Nb6SnGeC2 (Amm2)

Nb6SnGeC2 was built from Nb3SiC (Cmcm; itself a constructed crystal) by replacing Si by Sn, then replacing 50% of the Sn by Ge in an ordered pattern.

r2SCAN: meta-GGA DFT (VASP), gave the structure
PBEsol: plane-wave DFT (VASP), relaxed for itself
PET-OMat-S: machine-learned potential, relaxed for itself

Computing times, on virtual CPUs of a shared Intel Xeon server
Method | k-points | One run
r2SCAN (VASP) | 11×11×4 | not given
r2SCAN (GPAW) | 11×11×4 | 6.5 min on 8 CPUs
PBEsol (VASP) | 11×11×4 | not given
MS-B86bl (VASP) | 11×11×4 | not given
PET-OMat-S | n/a | under 1 s on 1 CPU
One run is the wall time to compute the 10-atom cell from scratch, at fixed geometry with those k-points, plus any analysis of its bands, orbitals and charges, which differs between methods.

The formation energy's elemental references include diamond-cubic C. The density of states is a broadened average over interpolated bands, and can be 20% or more from the value at the Fermi level itself.

The crystal is orthorhombic (Amm2). Its primitive cell in fractional coordinates:
a, b, c = 5.713, 5.713, 8.512 Å; α, β, γ = 90°, 90°, 146.12°
C 0.0031 0.9969 0.0042
C 0.0031 0.9969 0.4958
Ge 0.2585 0.7415 0.25
Sn 0.7439 0.2561 0.75
Nb 0.9485 0.0515 0.25
Nb 0.0337 0.9663 0.75
Nb 0.6308 0.3692 0.061
Nb 0.3737 0.6263 0.9626
Nb 0.3737 0.6263 0.5374
Nb 0.6308 0.3692 0.439

Property | Method and value
Formation energy (eV/atom) | r2SCAN gives −0.545, PBEsol gives −0.536, PET-OMat-S gives −0.467
Volume per atom (Å³) | r2SCAN gives 15.49, PBEsol gives 15.16, PET-OMat-S gives 15.76
Bulk modulus (GPa) | PET-OMat-S gives 179
Density of states within 0.4 eV of E_F (states/eV per atom) | r2SCAN gives 0.47, PBEsol gives 0.51

It has no band gap in r2SCAN, and the states at the Fermi level are mainly Nb d.

At 0 K, PET-OMat-S finds no imaginary vibration in a supercell of 80 atoms. Its r2SCAN energy of mixing from Nb3SnC and Nb3GeC in the Cmcm structure is +10 meV/atom.